Relaxed structures from a DFT study of these cases:
- a C vacancy near the interface of SiO2 on the polar faces of 4H-SiC
- a C vacancy with 4 N in place of 4 Si beside it near the interface of SiO2 on the polar faces of 4H-SiC

They can include metastable forms and reference structures, such as a clean host or a free molecule. Learned potentials proposed many of the starting structures, and made any amorphous part.

A periodic cell (C90H8N4O63Si116, charge +4, net moment 2 μB), relaxed in r2SCAN:
281
Lattice="11.0972 0 0 -0.4268 11.089 0 -0.8096 0.6209 25.9901" pbc="T T T"
C 4.055 4.635 0.521
C 3.164 7.628 0.645
C 4.929 1.633 0.659
C 6.152 6.866 0.721
C 8.271 9.029 0.716
C 10.842 0.115 0.78
C 7.956 1.044 0.753
C 1.877 2.384 0.782
C 10.006 3.052 0.813
C 7.029 3.895 0.802
C 0.967 5.305 0.753
C 9.182 6.072 0.842
C 0.178 8.291 0.835
C 5.3 9.816 0.802
C 2.309 10.563 0.778
Si 3.622 2.9 1.221
Si 2.751 5.856 1.173
Si 6.589 2.178 1.342
Si 5.73 5.136 1.293
Si 4.87 8.084 1.336
Si 1.892 8.82 1.35
Si 7.032 10.322 1.264
Si 1.447 0.661 1.381
Si 0.597 3.582 1.395
Si 8.735 4.321 1.403
Si 7.847 7.325 1.359
Si 9.975 9.503 1.382
Si 4.026 11.044 1.353
Si 9.629 1.367 1.505
Si -0.228 6.587 1.458
C 3.614 2.899 3.183
C 5.724 5.119 3.22
C 2.75 5.845 3.165
C 4.872 8.074 3.249
C 7.03 10.311 3.21
C 1.456 0.668 3.284
C 6.588 2.155 3.257
C 0.614 3.608 3.302
C 8.73 4.359 3.3
C -0.223 6.571 3.33
C 7.87 7.321 3.265
C 1.899 8.806 3.266
C 9.993 9.524 3.288
C 4.028 11.037 3.261
C 9.593 1.39 3.364
Si 6.17 0.427 3.833
Si 3.169 1.179 3.83
Si 5.305 3.398 3.822
Si 2.337 4.127 3.823
Si 4.447 6.344 3.842
Si 6.588 8.574 3.844
Si 0.202 1.894 3.94
Si 8.291 2.635 3.894
Si 10.441 4.844 3.917
Si 7.432 5.598 3.87
Si 1.496 7.072 3.874
Si 9.577 7.805 3.903
Si 3.6 9.307 3.861
Si 0.61 10.026 3.892
Si 8.717 10.751 3.909
C 6.162 0.419 5.767
C 3.169 1.17 5.776
C 0.19 1.889 5.846
C 8.279 2.631 5.818
C 5.308 3.393 5.76
C 2.345 4.118 5.781
C 10.44 4.841 5.823
C 7.435 5.597 5.792
C 4.458 6.351 5.785
C 1.5 7.073 5.799
C 9.58 7.807 5.803
C 6.583 8.575 5.771
C 3.603 9.317 5.806
C 0.614 10.031 5.816
C 8.707 10.756 5.817
Si 6.559 2.142 6.312
Si 3.622 2.881 6.32
Si 4.032 11.046 6.283
Si 1.469 0.662 6.427
Si 9.56 1.389 6.414
Si 0.641 3.619 6.413
Si 8.716 4.363 6.405
Si 5.731 5.118 6.396
Si 2.77 5.839 6.416
Si -0.219 6.579 6.394
Si 7.861 7.335 6.38
Si 4.888 8.082 6.395
Si 1.9 8.805 6.414
Si 9.996 9.531 6.416
Si 7.004 10.279 6.412
C 9.518 1.402 8.307
C 6.315 2.046 8.312
C 3.803 2.677 8.347
C 0.701 3.604 8.309
C 8.698 4.32 8.307
C 5.722 5.103 8.34
C 2.786 5.785 8.333
C -0.21 6.587 8.283
C 7.844 7.348 8.27
C 4.864 8.14 8.316
C 1.952 8.841 8.329
C 9.99 9.551 8.314
N 4.085 11.264 8.296
C 1.503 0.671 8.373
C 4.888 1.673 8.449
C 6.964 10.313 8.355
Si 10.057 3.099 8.883
Si 6.937 3.785 8.902
Si 1.055 5.346 8.945
Si 9.141 6.124 8.853
Si 6.154 6.857 8.924
Si 0.19 8.328 8.928
Si 8.268 9.064 8.933
Si -0.687 11.274 8.938
Si 7.784 0.953 8.968
Si 2 2.386 8.983
Si 4.053 4.509 8.981
Si 3.194 7.547 8.952
Si 5.269 9.872 8.984
Si 2.39 10.577 8.978
C 10.085 3.109 10.742
C 9.129 6.15 10.701
C 6.985 3.614 10.813
C 6.124 6.777 10.806
C 0.172 8.336 10.814
C 8.211 9.127 10.823
C -0.617 11.321 10.818
C 7.768 1.131 10.934
C 2.092 2.543 10.945
C 3.916 4.415 10.947
C 1.028 5.37 10.851
C 3.181 7.542 10.85
C 5.095 9.906 10.937
C 2.564 10.538 10.909
Si 8.767 4.367 11.13
Si 1.572 0.729 11.446
Si 5.734 4.986 11.432
Si -0.281 6.59 11.435
Si 7.839 7.321 11.431
Si 9.991 9.589 11.433
Si 9.624 1.473 11.517
N 6.952 2.275 11.541
Si 0.606 3.671 11.51
Si 2.718 5.839 11.509
Si 4.865 8.025 11.52
Si 1.891 8.775 11.458
Si 6.922 10.383 11.505
N 3.328 3.157 11.62
N 3.928 10.64 11.604
C 8.73 4.369 12.845
C 6.65 2.204 13.035
C 3.524 2.964 13.139
C 4 10.94 13.097
C 1.446 0.686 13.247
C 5.812 5.105 13.254
C -0.305 6.557 13.326
C 7.88 7.291 13.31
C 1.86 8.803 13.304
C 9.998 9.586 13.285
C 7.011 10.294 13.349
C 0.54 3.65 13.424
C 2.764 5.88 13.389
C 4.913 8.056 13.43
C 9.584 1.478 13.465
Si 5.319 3.414 13.748
Si 6.153 0.46 13.784
Si 3.15 1.15 13.772
Si 7.621 5.462 13.826
Si 8.37 2.914 13.895
Si 10.175 4.827 13.896
Si 4.542 6.293 13.949
Si 1.391 7.09 13.947
Si 9.577 7.842 13.881
Si 0.605 10.059 13.901
Si 0.239 1.9 14.032
Si 6.654 8.541 14.013
Si 3.532 9.18 14.048
Si 8.721 10.803 13.968
Si 2.2 4.232 14.053
C 8.682 4.43 15.175
O 5.952 0.656 15.374
O 3.057 1.042 15.41
O 5.382 3.489 15.386
H 1.231 7.179 15.391
O 4.829 6.085 15.538
O 9.539 7.98 15.495
O 0.722 10.255 15.52
O 7.002 8.591 15.621
O 3.326 8.947 15.647
O 8.725 10.555 15.58
O 0.543 1.702 15.654
O 1.967 4.454 15.653
Si 1.658 0.578 16.191
Si 8.502 9.047 16.177
H 8.646 4.446 16.261
Si 5.179 4.755 16.431
Si 6.177 0.799 17.011
O 2.501 6.7 17.035
Si 2.415 5.089 17.111
Si 3.08 8.217 17.128
O 7.447 1.778 17.214
H 10.479 1.816 17.182
O 3.878 4.439 17.319
O 6.32 5.075 17.506
O 6.014 10.397 17.607
O 4.868 1.489 17.675
O 8.839 9.01 17.716
O 4.544 8.169 17.765
O 1.384 11.507 17.773
O 9.987 1.455 17.926
O 2.042 9.052 18.028
Si 8.587 2.128 18.338
O 1.522 4.575 18.338
O 8.755 3.752 18.437
Si 5.621 9.096 18.529
O 8.987 6.479 18.619
Si 8.443 7.984 18.914
O 6.829 8.093 18.904
Si 1.51 10.308 18.921
Si 4.55 2.207 19.117
Si 5.914 4.995 19.136
O 2.989 2.589 19.266
O 5.487 3.468 19.389
Si 8.735 5.066 19.405
H 4.869 5.949 19.487
O 0.077 10.071 19.611
O 8.11 1.444 19.725
Si 1.885 3.685 19.676
O 4.985 9.621 19.894
O 7.245 5.238 20.013
O 2.566 10.594 20.123
O 4.979 1.155 20.246
O 0.522 2.978 20.184
O 9.092 8.562 20.256
O 9.805 4.858 20.585
Si 4.112 10.748 20.63
Si -0.989 9.706 20.786
O 2.428 4.638 20.893
Si 8.642 1.161 21.232
Si -0.534 3.593 21.269
O 9.232 10.983 21.255
O 9.49 2.472 21.691
O 1.055 6.702 21.766
O -0.207 9.048 22.047
O 7.342 0.922 22.192
Si 1.63 5.241 22.18
O 4.542 10.637 22.187
O 0.376 4.22 22.481
Si 0.199 7.661 22.749
Si 5.622 11.503 23.048
O 9.971 6.826 23.226
O 2.508 5.484 23.528
O 5.199 1.534 23.826
O 8.824 4.486 24.137
O 1.138 7.941 24.054
O 9.756 2.044 24.332
O 4.146 3.703 24.255
O 5.074 5.994 24.336
O 3.937 8.194 24.292
O 6.686 8.236 24.306
O 6.159 10.649 24.308
O 2.602 1.61 24.397
O 2.404 10.137 24.365
O 8.711 10.375 24.354
O -0.007 11.241 24.354
Si 9.597 5.901 24.485
Si 3.674 5.173 24.602
Si 4.077 2.198 24.741
Si 5.319 7.517 24.826
Si 2.438 8.574 24.765
Si 7.315 9.67 24.834
Si 1.494 11.332 24.909
Si 9.623 11.634 24.887
Si 8.79 3.136 25.054
O -0.093 5.663 25.319
O 7.436 2.151 25.352
O 8.571 6.791 25.393
H 0.978 3.019 25.676
H 6.252 4.51 25.696
H -0.649 8.856 25.729
H 4.459 10.444 25.697

A periodic cell (C90H8N4O63Si116, charge +3, net moment 1 μB), relaxed in r2SCAN:
281
Lattice="11.0972 0 0 -0.4268 11.089 0 -0.8096 0.6209 25.9901" pbc="T T T"
C 4.054 4.635 0.523
C 3.163 7.627 0.647
C 4.929 1.633 0.661
C 6.151 6.866 0.723
C 8.27 9.03 0.718
C 10.842 0.115 0.783
C 7.956 1.044 0.755
C 1.877 2.384 0.784
C 10.007 3.053 0.814
C 7.029 3.895 0.804
C 0.967 5.304 0.755
C 9.182 6.072 0.843
C 0.178 8.291 0.837
C 5.3 9.816 0.803
C 2.309 10.563 0.78
Si 3.622 2.899 1.228
Si 2.75 5.855 1.18
Si 6.589 2.177 1.349
Si 5.73 5.136 1.3
Si 4.87 8.084 1.342
Si 7.031 10.322 1.271
Si 1.448 0.661 1.387
Si 0.598 3.581 1.4
Si 8.735 4.321 1.407
Si 7.847 7.325 1.363
Si 1.891 8.82 1.356
Si 9.975 9.503 1.387
Si 4.027 11.044 1.36
Si 9.629 1.367 1.51
Si -0.228 6.587 1.461
C 3.614 2.898 3.184
C 5.723 5.118 3.221
C 2.749 5.845 3.166
C 7.029 10.312 3.212
C 1.456 0.668 3.286
C 6.588 2.154 3.258
C 0.614 3.608 3.301
C 8.73 4.358 3.3
C -0.223 6.571 3.329
C 7.869 7.321 3.265
C 4.872 8.074 3.25
C 1.9 8.806 3.268
C 9.993 9.523 3.288
C 4.028 11.037 3.262
C 9.593 1.389 3.364
Si 6.169 0.427 3.843
Si 3.17 1.178 3.839
Si 5.305 3.397 3.831
Si 2.337 4.126 3.83
Si 4.446 6.344 3.848
Si 0.202 1.894 3.945
Si 8.291 2.635 3.901
Si 10.441 4.843 3.922
Si 7.432 5.597 3.876
Si 1.495 7.072 3.879
Si 9.577 7.805 3.907
Si 6.587 8.574 3.851
Si 3.6 9.308 3.87
Si 0.61 10.026 3.898
Si 8.717 10.751 3.915
C 6.161 0.419 5.77
C 3.17 1.169 5.777
C 0.19 1.889 5.845
C 8.278 2.63 5.818
C 5.307 3.392 5.76
C 2.346 4.117 5.78
C 10.44 4.84 5.821
C 7.435 5.596 5.79
C 4.457 6.351 5.783
C 1.5 7.072 5.799
C 9.58 7.806 5.803
C 6.583 8.574 5.771
C 3.604 9.318 5.809
C 0.614 10.031 5.816
C 8.707 10.756 5.816
Si 6.558 2.142 6.325
Si 3.622 2.88 6.334
Si 4.032 11.046 6.306
Si 1.469 0.662 6.435
Si 9.56 1.389 6.421
Si 0.641 3.618 6.418
Si 8.716 4.362 6.41
Si 5.73 5.117 6.402
Si 2.77 5.838 6.421
Si -0.219 6.578 6.4
Si 7.86 7.333 6.386
Si 4.888 8.082 6.403
Si 1.9 8.805 6.421
Si 9.996 9.53 6.421
Si 7.005 10.279 6.42
C 9.519 1.401 8.306
C 6.314 2.046 8.31
C 3.8 2.679 8.34
C 0.701 3.603 8.308
C 8.698 4.319 8.304
C 5.721 5.101 8.334
C 2.786 5.784 8.332
C -0.21 6.585 8.282
C 7.845 7.346 8.268
C 4.865 8.137 8.315
C 1.95 8.839 8.328
C 9.991 9.55 8.313
N 4.085 11.261 8.292
C 1.502 0.67 8.368
C 4.89 1.672 8.447
C 6.965 10.31 8.35
Si 10.056 3.098 8.888
Si 6.936 3.786 8.91
Si 1.055 5.344 8.95
Si 9.141 6.121 8.858
Si 6.154 6.854 8.928
Si 0.189 8.325 8.934
Si 8.269 9.063 8.937
Si -0.686 11.273 8.943
Si 7.784 0.949 8.98
Si 2.001 2.385 8.989
Si 4.053 4.508 8.987
Si 3.195 7.547 8.958
Si 5.274 9.867 9
Si 2.385 10.575 8.994
C 10.087 3.11 10.741
C 9.13 6.149 10.702
C 6.999 3.62 10.81
C 6.125 6.772 10.805
C 3.181 7.538 10.849
C 0.17 8.331 10.814
C 8.211 9.126 10.822
C -0.614 11.319 10.816
C 7.777 1.126 10.932
C 2.09 2.541 10.944
C 3.917 4.416 10.946
C 1.028 5.369 10.851
C 5.1 9.89 10.934
C 2.553 10.52 10.91
Si 8.759 4.364 11.132
Si 1.579 0.72 11.441
Si 5.741 4.983 11.428
Si -0.282 6.589 11.436
Si 7.837 7.32 11.429
Si 9.992 9.587 11.431
Si 9.613 1.471 11.508
N 6.911 2.265 11.524
Si 0.609 3.668 11.51
Si 2.721 5.838 11.509
Si 4.866 8.039 11.511
Si 1.894 8.783 11.454
Si 6.912 10.389 11.494
N 3.333 3.155 11.615
N 3.939 10.704 11.579
C 8.737 4.37 12.846
C 6.655 2.209 13.051
C 3.525 2.965 13.14
C 3.996 10.931 13.129
C 1.452 0.685 13.245
C 5.813 5.102 13.253
C -0.303 6.556 13.326
C 7.879 7.293 13.308
C 1.86 8.798 13.303
C 9.998 9.586 13.283
C 7.005 10.299 13.343
C 0.544 3.648 13.425
C 2.764 5.878 13.387
C 4.911 8.053 13.426
C 9.586 1.478 13.458
Si 5.321 3.407 13.743
Si 6.138 0.469 13.779
Si 3.162 1.148 13.77
Si 7.624 5.46 13.822
Si 8.354 2.908 13.886
Si 10.175 4.823 13.896
Si 4.543 6.295 13.941
Si 1.394 7.091 13.942
Si 9.577 7.842 13.874
Si 0.61 10.057 13.893
Si 0.236 1.897 14.022
Si 2.208 4.227 14.048
Si 6.648 8.547 14.002
Si 3.538 9.203 14.033
Si 8.715 10.807 13.956
C 8.683 4.427 15.173
O 5.96 0.653 15.382
O 3.051 1.062 15.414
O 5.375 3.489 15.388
H 1.232 7.168 15.387
O 4.823 6.085 15.536
O 9.537 7.982 15.492
O 0.727 10.255 15.517
O 6.998 8.595 15.615
O 3.328 8.944 15.641
O 8.723 10.559 15.573
O 0.526 1.695 15.652
O 1.977 4.449 15.654
Si 1.656 0.582 16.179
Si 8.498 9.051 16.163
H 8.645 4.452 16.258
Si 5.178 4.756 16.422
Si 6.179 0.801 17.006
O 2.502 6.701 17.044
H 10.446 1.752 17.134
Si 2.421 5.09 17.105
Si 3.081 8.22 17.112
O 7.445 1.783 17.224
O 3.884 4.445 17.329
O 6.32 5.075 17.503
O 6.017 10.404 17.62
O 4.87 1.491 17.679
O 8.834 9.013 17.707
O 4.542 8.173 17.767
O 1.381 11.51 17.767
O 9.989 1.456 17.929
O 2.046 9.052 18.026
Si 8.59 2.13 18.337
O 1.527 4.577 18.338
O 8.759 3.753 18.446
Si 5.62 9.098 18.526
O 8.989 6.483 18.623
Si 8.443 7.99 18.903
O 6.828 8.095 18.906
Si 1.514 10.312 18.908
Si 4.553 2.209 19.115
Si 5.912 4.998 19.127
O 2.991 2.589 19.275
O 5.487 3.472 19.396
Si 8.732 5.071 19.405
H 4.868 5.953 19.485
O 0.085 10.075 19.612
O 8.118 1.449 19.73
Si 1.887 3.689 19.672
O 4.988 9.619 19.899
O 7.241 5.243 20.01
O 2.569 10.6 20.116
O 4.984 1.159 20.248
O 0.523 2.985 20.185
O 9.093 8.569 20.247
O 9.799 4.863 20.592
Si 4.114 10.751 20.624
Si -0.986 9.709 20.779
O 2.429 4.64 20.894
Si 8.647 1.164 21.234
Si -0.534 3.599 21.269
O 9.237 10.986 21.258
O 9.496 2.474 21.696
O 1.056 6.703 21.767
O -0.209 9.046 22.045
O 7.346 0.924 22.194
Si 1.632 5.241 22.181
O 4.542 10.642 22.185
O 0.376 4.223 22.482
Si 0.198 7.661 22.749
Si 5.623 11.506 23.046
O 9.972 6.826 23.228
O 2.509 5.485 23.53
O 5.2 1.536 23.826
O 8.827 4.485 24.137
O 1.138 7.942 24.053
O 9.757 2.044 24.335
O 4.142 3.702 24.256
O 5.072 5.994 24.337
O 3.935 8.194 24.294
O 6.683 8.238 24.308
O 6.159 10.65 24.305
O 2.604 1.607 24.398
O 2.401 10.136 24.367
O 8.71 10.376 24.356
O -0.006 11.241 24.357
Si 9.598 5.9 24.488
Si 3.673 5.173 24.607
Si 4.078 2.198 24.745
Si 5.317 7.517 24.832
Si 2.437 8.573 24.77
Si 7.313 9.672 24.838
Si 1.494 11.331 24.914
Si 9.624 11.634 24.892
Si 8.792 3.135 25.058
O -0.092 5.666 25.319
O 7.437 2.151 25.353
O 8.569 6.788 25.392
H 0.979 3.018 25.678
H 6.252 4.509 25.698
H -0.649 8.857 25.73
H 4.46 10.444 25.699

A periodic cell (C90H8N4O63Si116, charge +4), relaxed in r2SCAN:
281
Lattice="11.0972 0 0 -0.4268 11.089 0 -0.8096 0.6209 25.9901" pbc="T T T"
C 4.055 4.634 0.522
C 3.164 7.627 0.644
C 4.929 1.632 0.658
C 6.152 6.865 0.721
C 8.271 9.028 0.716
C 10.842 0.114 0.78
C 7.957 1.042 0.752
C 1.877 2.383 0.782
C 10.006 3.051 0.812
C 7.029 3.894 0.802
C 0.967 5.304 0.753
C 9.182 6.071 0.842
C 0.178 8.289 0.835
C 5.3 9.814 0.802
C 2.31 10.561 0.777
Si 3.622 2.899 1.221
Si 2.751 5.855 1.173
Si 6.589 2.176 1.342
Si 5.731 5.135 1.293
Si 4.87 8.083 1.336
Si 1.892 8.819 1.35
Si 7.032 10.32 1.263
Si 1.447 0.66 1.38
Si 0.597 3.58 1.395
Si 8.735 4.319 1.402
Si 7.848 7.324 1.359
Si 9.975 9.502 1.382
Si 4.027 11.043 1.353
Si 9.63 1.365 1.505
Si -0.228 6.586 1.458
C 3.614 2.897 3.183
C 5.725 5.118 3.22
C 2.75 5.844 3.165
C 4.873 8.073 3.249
C 7.03 10.31 3.209
C 1.456 0.667 3.284
C 6.589 2.154 3.256
C 0.614 3.607 3.301
C 8.731 4.358 3.3
C -0.222 6.57 3.329
C 7.87 7.32 3.264
C 1.9 8.805 3.267
C 9.993 9.522 3.288
C 4.028 11.035 3.26
C 9.594 1.388 3.363
Si 6.171 0.426 3.833
Si 3.169 1.177 3.829
Si 5.306 3.397 3.821
Si 2.337 4.125 3.822
Si 4.447 6.343 3.842
Si 6.588 8.573 3.844
Si 0.202 1.893 3.939
Si 8.292 2.634 3.893
Si 10.441 4.842 3.917
Si 7.433 5.597 3.87
Si 1.496 7.071 3.874
Si 9.578 7.804 3.902
Si 3.601 9.306 3.862
Si 0.61 10.025 3.892
Si 8.718 10.749 3.909
C 6.163 0.418 5.767
C 3.17 1.168 5.775
C 0.191 1.888 5.845
C 8.28 2.629 5.817
C 5.308 3.392 5.759
C 2.346 4.116 5.78
C 10.441 4.839 5.823
C 7.436 5.595 5.792
C 4.459 6.35 5.784
C 1.501 7.071 5.799
C 9.581 7.806 5.803
C 6.584 8.574 5.771
C 3.604 9.316 5.807
C 0.615 10.03 5.816
C 8.708 10.755 5.816
Si 6.559 2.141 6.311
Si 3.623 2.879 6.318
Si 4.032 11.044 6.286
Si 1.47 0.661 6.427
Si 9.56 1.388 6.413
Si 0.642 3.617 6.412
Si 8.717 4.361 6.405
Si 5.731 5.116 6.396
Si 2.772 5.837 6.415
Si -0.218 6.578 6.394
Si 7.862 7.333 6.38
Si 4.889 8.081 6.396
Si 1.901 8.804 6.414
Si 9.997 9.529 6.415
Si 7.005 10.278 6.412
C 9.519 1.4 8.306
C 6.314 2.044 8.312
C 3.804 2.675 8.342
C 0.702 3.602 8.309
C 8.7 4.319 8.308
C 5.723 5.1 8.339
C 2.788 5.782 8.334
C -0.208 6.585 8.283
C 7.846 7.346 8.27
C 4.866 8.138 8.316
C 1.953 8.838 8.33
C 9.991 9.549 8.313
N 4.086 11.263 8.295
C 1.504 0.669 8.372
C 4.89 1.67 8.447
C 6.965 10.311 8.352
Si 10.058 3.096 8.881
Si 6.94 3.783 8.903
Si 1.056 5.344 8.944
Si 9.143 6.122 8.853
Si 6.155 6.856 8.923
Si 0.191 8.326 8.929
Si 8.269 9.064 8.933
Si -0.687 11.272 8.937
Si 7.783 0.95 8.969
Si 2.004 2.384 8.978
Si 4.055 4.505 8.977
Si 3.197 7.545 8.952
Si 5.272 9.871 8.988
Si 2.391 10.574 8.982
C 10.089 3.105 10.742
C 9.131 6.151 10.702
C 6.996 3.608 10.819
C 6.126 6.777 10.806
C 3.186 7.538 10.85
C 0.171 8.334 10.815
C 8.209 9.129 10.822
C -0.62 11.319 10.816
C 7.763 1.132 10.93
C 2.105 2.538 10.943
C 3.922 4.4 10.947
C 1.032 5.366 10.852
C 5.095 9.905 10.933
C 2.567 10.522 10.912
Si 8.774 4.372 11.134
Si 1.569 0.721 11.444
Si 5.743 4.993 11.436
Si -0.281 6.591 11.437
Si 7.839 7.324 11.43
Si 9.988 9.588 11.432
Si 9.615 1.472 11.514
N 6.941 2.282 11.538
Si 0.607 3.672 11.513
Si 2.718 5.84 11.513
Si 4.867 8.037 11.516
Si 1.889 8.773 11.46
Si 6.914 10.388 11.499
N 3.32 3.168 11.623
N 3.925 10.668 11.592
C 8.736 4.368 12.848
C 6.651 2.209 13.036
C 3.531 2.96 13.112
C 3.994 10.935 13.11
C 1.445 0.683 13.245
C 5.818 5.109 13.256
C -0.302 6.556 13.328
C 7.881 7.293 13.309
C 1.861 8.798 13.306
C 9.998 9.586 13.284
C 7.007 10.298 13.345
C 0.544 3.646 13.423
C 2.768 5.877 13.389
C 4.913 8.059 13.429
C 9.579 1.478 13.462
Si 5.322 3.419 13.746
Si 6.143 0.465 13.781
Si 3.15 1.146 13.77
Si 7.626 5.467 13.829
Si 8.363 2.917 13.9
Si 10.174 4.83 13.904
Si 9.576 7.845 13.88
Si 0.604 10.057 13.9
Si 0.233 1.896 14.031
Si 4.545 6.301 13.951
Si 1.39 7.093 13.952
Si 6.652 8.546 14.01
Si 3.532 9.193 14.046
Si 8.715 10.804 13.965
Si 2.191 4.242 14.066
C 8.684 4.431 15.181
O 5.953 0.663 15.374
O 3.05 1.061 15.409
O 5.365 3.492 15.384
H 1.232 7.169 15.396
O 4.824 6.088 15.54
O 9.539 7.982 15.495
O 0.726 10.258 15.519
O 7.002 8.593 15.618
O 3.324 8.944 15.646
O 8.724 10.557 15.577
O 0.534 1.702 15.653
O 1.959 4.458 15.663
Si 1.656 0.583 16.19
Si 8.501 9.05 16.176
H 8.646 4.452 16.266
Si 5.173 4.757 16.431
Si 6.177 0.801 17.01
O 2.497 6.704 17.042
Si 2.412 5.095 17.122
Si 3.079 8.222 17.127
O 7.446 1.781 17.215
H 10.476 1.815 17.183
O 3.873 4.442 17.323
O 6.317 5.073 17.503
O 6.014 10.4 17.607
O 4.867 1.491 17.675
O 8.839 9.013 17.715
O 4.544 8.171 17.765
O 1.382 11.512 17.772
O 9.986 1.457 17.93
O 2.042 9.057 18.028
Si 8.586 2.131 18.34
O 1.519 4.577 18.347
O 8.756 3.755 18.435
Si 5.62 9.098 18.527
O 8.988 6.482 18.619
Si 8.444 7.987 18.912
O 6.829 8.095 18.901
Si 1.509 10.313 18.92
Si 4.551 2.208 19.118
Si 5.914 4.996 19.135
O 2.99 2.59 19.269
O 5.487 3.47 19.389
Si 8.736 5.069 19.404
H 4.869 5.952 19.484
O 0.078 10.074 19.611
O 8.108 1.449 19.727
Si 1.885 3.684 19.682
O 4.985 9.622 19.893
O 7.245 5.24 20.011
O 2.566 10.6 20.122
O 4.982 1.156 20.247
O 0.523 2.976 20.19
O 9.091 8.565 20.255
O 9.806 4.859 20.584
Si 4.113 10.75 20.629
Si -0.99 9.709 20.785
O 2.429 4.637 20.899
Si 8.641 1.164 21.233
Si -0.535 3.594 21.272
O 9.232 10.986 21.254
O 9.488 2.475 21.693
O 1.054 6.702 21.766
O -0.208 9.049 22.047
O 7.342 0.922 22.193
Si 1.629 5.242 22.184
O 4.542 10.637 22.186
O 0.373 4.222 22.484
Si 0.197 7.662 22.748
Si 5.622 11.503 23.049
O 9.971 6.826 23.226
O 2.506 5.486 23.532
O 5.198 1.533 23.826
O 8.824 4.485 24.136
O 1.137 7.942 24.054
O 9.757 2.043 24.332
O 4.143 3.702 24.253
O 5.074 5.992 24.336
O 3.937 8.193 24.291
O 6.685 8.235 24.305
O 6.158 10.648 24.308
O 2.601 1.609 24.397
O 2.405 10.136 24.365
O 8.711 10.374 24.353
O -0.007 11.239 24.354
Si 9.597 5.9 24.485
Si 3.674 5.173 24.603
Si 4.076 2.197 24.741
Si 5.319 7.516 24.826
Si 2.438 8.573 24.765
Si 7.314 9.669 24.834
Si 1.494 11.33 24.909
Si 9.624 11.633 24.887
Si 8.791 3.135 25.054
O -0.093 5.663 25.318
O 7.436 2.15 25.352
O 8.571 6.79 25.393
H 0.979 3.018 25.676
H 6.252 4.509 25.696
H -0.648 8.855 25.729
H 4.459 10.442 25.697
